Relaxed structures from a DFT study of gaseous InH2(NMe3); name: dihydrido(trimethylamine)indium

They can include metastable forms and fragments. An ion may have rearranged or come apart. Learned potentials proposed many of the starting structures.

The neutral form of InH2(NMe3) (3 C, 11 H, 1 In and 1 N atoms, doublet), relaxed in ωB97X-D3(BJ):
16
pbc="F F F"
In -1.059 -1.86 0.919
H -0.972 -2.753 -0.595
H -2.516 -0.944 1.289
C 1.446 -0.398 -0.383
N 0.116 0.032 0.065
C -0.672 0.538 -1.065
C 0.217 1.045 1.121
H 2.014 0.446 -0.818
H 2.006 -0.805 0.471
H 1.338 -1.189 -1.138
H -0.191 1.424 -1.522
H -0.771 -0.25 -1.824
H -1.677 0.814 -0.715
H 0.782 0.635 1.971
H -0.791 1.311 1.469
H 0.728 1.956 0.755

The cation of InH2(NMe3) (3 C, 11 H, 1 In and 1 N atoms, charge +1, singlet), relaxed in ωB97X-D3(BJ):
16
pbc="F F F"
In -1.205 -1.715 0.654
H -0.638 -2.999 -0.272
H -2.259 -1.076 1.799
C 1.393 -0.423 -0.414
N 0.047 0.033 0.008
C -0.677 0.621 -1.145
C 0.157 1.026 1.103
H 1.987 0.429 -0.781
H 1.916 -0.878 0.44
H 1.299 -1.168 -1.216
H -0.134 1.496 -1.538
H -0.766 -0.124 -1.95
H -1.68 0.948 -0.829
H 0.675 0.576 1.962
H -0.845 1.348 1.416
H 0.729 1.905 0.764

The anion of InH2(NMe3) (3 C, 11 H, 1 In and 1 N atoms, charge -1, singlet), relaxed in ωB97X-D3(BJ):
16
pbc="F F F"
In -1.021 -2.089 1.144
H -1.137 -2.61 -0.682
H -2.538 -0.944 1.075
C 1.462 -0.373 -0.385
N 0.155 0.072 0.062
C -0.67 0.527 -1.045
C 0.243 1.066 1.115
H 2.048 0.45 -0.856
H 2.028 -0.771 0.471
H 1.335 -1.187 -1.114
H -0.231 1.422 -1.546
H -0.778 -0.29 -1.772
H -1.675 0.766 -0.67
H 0.818 0.657 1.96
H -0.77 1.298 1.477
H 0.73 2.006 0.767
